Relaxed structures: I4/mmm In(101) on Cmcm ZrSi(001)

12 cells of In(101) on 6 of ZrSi(001), with [11-1] along [010]; the film is strained by −0.3% and −1.7% in the plane and +1.8% along its normal. The learned potential PET-MAD placed the film on the substrate, for up to three pairs of terminations. DFT then relaxed up to 6 Å on each side of the interface, with the rest of the substrate held and the rest of the film rigid, and the same atoms of each slab alone.

The interface (In60Si42Zr42), relaxed in r2SCAN+rVV10:
144
Lattice="0 9.9327 0 -11.2885 0 0 0 0 38.4" pbc="T T F"
Si -9.41 0.625 6.901
Si -5.647 0.625 6.901
Si -1.884 0.625 6.901
Si -7.528 5.591 6.901
Si -3.765 5.591 6.901
Si -0.003 5.591 6.901
Zr -9.409 3.528 7.091
Zr -5.646 3.528 7.091
Zr -1.883 3.528 7.091
Zr -7.527 8.494 7.091
Zr -3.765 8.494 7.091
Zr -0.002 8.494 7.091
Zr -7.526 1.443 8.81
Zr -3.763 1.443 8.81
Zr -0.001 1.443 8.81
Zr -9.408 6.409 8.81
Zr -5.645 6.409 8.81
Zr -1.882 6.409 8.81
Si -7.526 4.204 8.851
Si -3.763 4.204 8.851
Si -0.001 4.204 8.851
Si -9.408 9.17 8.851
Si -5.645 9.17 8.851
Si -1.882 9.17 8.851
Si -9.409 0.778 10.711
Si -5.646 0.778 10.711
Si -1.883 0.778 10.711
Zr -9.407 3.521 10.715
Zr -5.644 3.521 10.715
Zr -1.881 3.521 10.715
Si -7.528 5.745 10.711
Si -3.765 5.745 10.711
Si -0.002 5.745 10.711
Zr -7.526 8.487 10.715
Zr -3.763 8.487 10.715
Zr 0 8.487 10.715
Zr -7.526 1.444 12.574
Zr -3.763 1.444 12.574
Zr 0 1.444 12.574
Si -7.526 4.194 12.574
Si -3.763 4.194 12.574
Si 0 4.194 12.574
Zr -9.407 6.411 12.574
Zr -5.644 6.411 12.574
Zr -1.881 6.411 12.574
Si -9.407 9.161 12.574
Si -5.644 9.161 12.574
Si -1.881 9.161 12.574
Si -1.885 0.782 14.448
Zr -1.882 3.535 14.45
Si -7.528 5.734 14.447
Zr -11.28 8.502 14.45
Zr -7.524 8.499 14.447
Zr -3.768 8.501 14.45
Si -9.395 0.77 14.46
Si -5.648 0.774 14.461
Zr -9.403 3.534 14.459
Zr -5.65 3.537 14.46
Si -3.76 5.74 14.459
Si -0.003 5.741 14.46
Zr -11.283 1.448 16.311
Zr -3.764 1.451 16.333
Si -3.765 4.196 16.347
Si 0 4.191 16.349
Zr -9.392 6.412 16.328
Zr -5.666 6.412 16.322
Zr -1.885 6.406 16.348
Si -5.662 9.142 16.348
Si -1.881 9.171 16.31
Zr -7.521 1.444 16.358
Si -7.534 4.206 16.365
Si -9.378 9.145 16.353
Zr -0.024 8.525 18.127
Si -9.458 0.729 18.235
Si -1.839 0.772 18.209
Zr -9.406 3.557 18.221
Zr -5.665 3.569 18.212
Zr -1.882 3.604 18.208
Si -11.167 5.688 18.243
Si -3.894 5.695 18.227
Zr -3.725 8.555 18.151
Si -5.613 0.688 18.251
Si -7.528 5.738 18.268
Zr -7.516 8.554 18.284
In -1.884 6.559 19.79
In -3.799 1.809 19.958
In -7.47 1.244 20.132
In -11.243 1.997 20.171
In -7.586 4.073 20.677
In -9.831 9.125 20.664
In -1.746 9.368 20.686
In -5.104 8.28 20.753
In -4.794 5.111 20.854
In -10.406 5.185 20.919
In -7.775 7.062 20.985
In -2.047 3.98 21.337
In -3.901 0.507 22.803
In -6.802 1.914 23.148
In -9.517 0.34 23.37
In -1.024 1.952 23.366
In -3.965 6.888 23.386
In -9.598 3.563 23.548
In -6.907 5.297 23.51
In -9.616 7.122 23.477
In -6.602 8.745 23.504
In -1.306 8.715 23.549
In -4.137 3.56 23.577
In -1.034 5.575 23.557
In -5.961 0.454 26.179
In -0.317 0.454 26.179
In -8.783 2.109 26.179
In -3.139 2.109 26.179
In -5.961 3.765 26.179
In -0.317 3.765 26.179
In -8.783 5.42 26.179
In -3.139 5.42 26.179
In -5.961 7.076 26.179
In -0.317 7.076 26.179
In -8.783 8.731 26.179
In -3.139 8.731 26.179
In -7.854 0.466 28.867
In -2.21 0.466 28.867
In -10.676 2.121 28.867
In -5.032 2.121 28.867
In -7.854 3.776 28.867
In -2.21 3.776 28.867
In -10.676 5.432 28.867
In -5.032 5.432 28.867
In -7.854 7.087 28.867
In -2.21 7.087 28.867
In -10.676 8.743 28.867
In -5.032 8.743 28.867
In -9.748 0.485 31.601
In -4.104 0.485 31.601
In -6.926 2.141 31.601
In -1.282 2.141 31.601
In -9.748 3.796 31.601
In -4.104 3.796 31.601
In -6.926 5.452 31.601
In -1.282 5.452 31.601
In -9.748 7.107 31.601
In -4.104 7.107 31.601
In -6.926 8.763 31.601
In -1.282 8.763 31.601

The strained slab of I4/mmm In(101) alone (In60), relaxed in r2SCAN+rVV10:
60
Lattice="0 9.9327 0 -11.2885 0 0 0 0 24" pbc="T T F"
In -7.772 0.456 6.572
In -2.128 0.456 6.572
In -10.594 2.112 6.572
In -4.95 2.112 6.572
In -7.772 3.767 6.572
In -2.128 3.767 6.572
In -10.594 5.423 6.572
In -4.95 5.423 6.572
In -7.772 7.078 6.572
In -2.128 7.078 6.572
In -10.594 8.734 6.572
In -4.95 8.734 6.572
In -9.596 0.464 9.325
In -3.952 0.464 9.325
In -6.774 2.12 9.325
In -1.13 2.12 9.325
In -9.596 3.775 9.325
In -3.952 3.775 9.325
In -6.774 5.431 9.325
In -1.13 5.431 9.325
In -9.596 7.086 9.325
In -3.952 7.086 9.325
In -6.774 8.741 9.325
In -1.13 8.741 9.325
In -5.921 0.478 11.979
In -0.277 0.478 11.979
In -8.743 2.134 11.979
In -3.099 2.134 11.979
In -5.921 3.789 11.979
In -0.277 3.789 11.979
In -8.743 5.445 11.979
In -3.099 5.445 11.979
In -5.921 7.1 11.979
In -0.277 7.1 11.979
In -8.743 8.756 11.979
In -3.099 8.756 11.979
In -7.814 0.49 14.667
In -2.169 0.49 14.667
In -10.636 2.146 14.667
In -4.992 2.146 14.667
In -7.814 3.801 14.667
In -2.169 3.801 14.667
In -10.636 5.457 14.667
In -4.992 5.457 14.667
In -7.814 7.112 14.667
In -2.169 7.112 14.667
In -10.636 8.767 14.667
In -4.992 8.767 14.667
In -9.708 0.51 17.402
In -4.064 0.51 17.402
In -6.886 2.166 17.402
In -1.242 2.166 17.402
In -9.708 3.821 17.402
In -4.064 3.821 17.402
In -6.886 5.476 17.402
In -1.242 5.476 17.402
In -9.708 7.132 17.402
In -4.064 7.132 17.402
In -6.886 8.787 17.402
In -1.242 8.787 17.402
